Relaxed crystal structures

La2MgCu2 (P4/mbm), relaxed in r2SCAN+rVV10:
{"group": "P4/mbm", "cell": {"a": 7.948, "c": 3.846}, "sites": [["La", "4g", 0.1727, 0.6727, 0], ["Mg", "2b", 0, 0, 0.5], ["Cu", "4h", 0.3816, 0.8816, 0.5]]}

LaMgHg (P-62m), relaxed in r2SCAN+rVV10:
{"group": "P-62m", "cell": {"a": 7.658, "c": 4.735}, "sites": [["La", "3f", 0.4213, 0, 0], ["Mg", "3g", 0.7636, 0, 0.5], ["Hg", "1a", 0, 0, 0], ["Hg", "2d", "1/3", "2/3", 0.5]]}

LaMg2 (P-62m), relaxed in r2SCAN+rVV10:
{"group": "P-62m", "cell": {"a": 7.688, "c": 5.111}, "sites": [["La", "3f", 0.4303, 0, 0], ["Mg", "3g", 0.7678, 0, 0.5], ["Mg", "1a", 0, 0, 0], ["Mg", "2d", "1/3", "2/3", 0.5]]}

La2Mg7 (R-3m), relaxed in r2SCAN+rVV10:
{"group": "R-3m", "cell": {"a": 6.101, "c": 44.918}, "sites": [["La", "6c", 0, 0, 0.3473], ["La", "6c", 0, 0, 0.4472], ["Mg", "3a", 0, 0, 0], ["Mg", "6c", 0, 0, 0.1111], ["Mg", "6c", 0, 0, 0.2216], ["Mg", "9d", 0.5, 0, 0.5], ["Mg", "18h", 0.1656, 0.8344, 0.723]]}

La2Mg7 (P-3m1), relaxed in r2SCAN+rVV10:
{"group": "P-3m1", "cell": {"a": 5.232, "c": 9.88}, "sites": [["La", "2d", "1/3", "2/3", 0.2105], ["Mg", "1a", 0, 0, 0], ["Mg", "2c", 0, 0, 0.3485], ["Mg", "2d", "1/3", "2/3", 0.5666], ["Mg", "2d", "1/3", "2/3", 0.8915]]}

LaMg3Ir (P21/m), relaxed in r2SCAN+rVV10:
{"group": "P2_1/m", "cell": {"a": 5.537, "b": 5.978, "c": 7.346, "beta": 108.38}, "sites": [["La", "2e", 0.0992, 0.25, 0.4054], ["Mg", "2e", 0.0312, 0.25, 0.8858], ["Mg", "4f", 0.4816, 0.5026, 0.203], ["Ir", "2e", 0.6732, 0.25, 0.5257]]}

LaMg3Ir (Pnma), relaxed in r2SCAN+rVV10:
{"group": "Pnma", "cell": {"a": 9.217, "b": 4.143, "c": 12.202}, "sites": [["La", "4c", 0.6876, 0.25, 0.9858], ["Mg", "4c", 0.0374, 0.25, 0.9205], ["Mg", "4c", 0.839, 0.25, 0.7251], ["Mg", "4c", 0.9106, 0.25, 0.2616], ["Ir", "4c", 0.1537, 0.25, 0.1287]]}

La3Mg3Ru2 (C2/m), relaxed in r2SCAN+rVV10:
{"group": "C2/m", "cell": {"a": 15.464, "b": 5.143, "c": 5.15, "beta": 97.04}, "sites": [["La", "2a", 0, 0, 0], ["La", "4i", 0.1705, 0, 0.5653], ["Mg", "2d", 0, 0.5, 0.5], ["Mg", "4i", 0.3628, 0, 0.9671], ["Ru", "4i", 0.2013, 0, 0.119]]}

La3Mg3Ru2 (P4/mmm), relaxed in r2SCAN+rVV10:
{"group": "P4/mmm", "cell": {"a": 3.456, "c": 16.52}, "sites": [["La", "1a", 0, 0, 0], ["La", "2g", 0, 0, 0.2182], ["Ru", "2h", 0.5, 0.5, 0.1134], ["Mg", "2h", 0.5, 0.5, 0.3856], ["Mg", "1b", 0, 0, 0.5]]}

LaMgGa4 (P6/mmm), relaxed in r2SCAN+rVV10:
{"group": "P6/mmm", "cell": {"a": 4.497, "c": 6.908}, "sites": [["La", "1a", 0, 0, 0], ["Mg", "1b", 0, 0, 0.5], ["Ga", "4h", "1/3", "2/3", 0.2956]]}
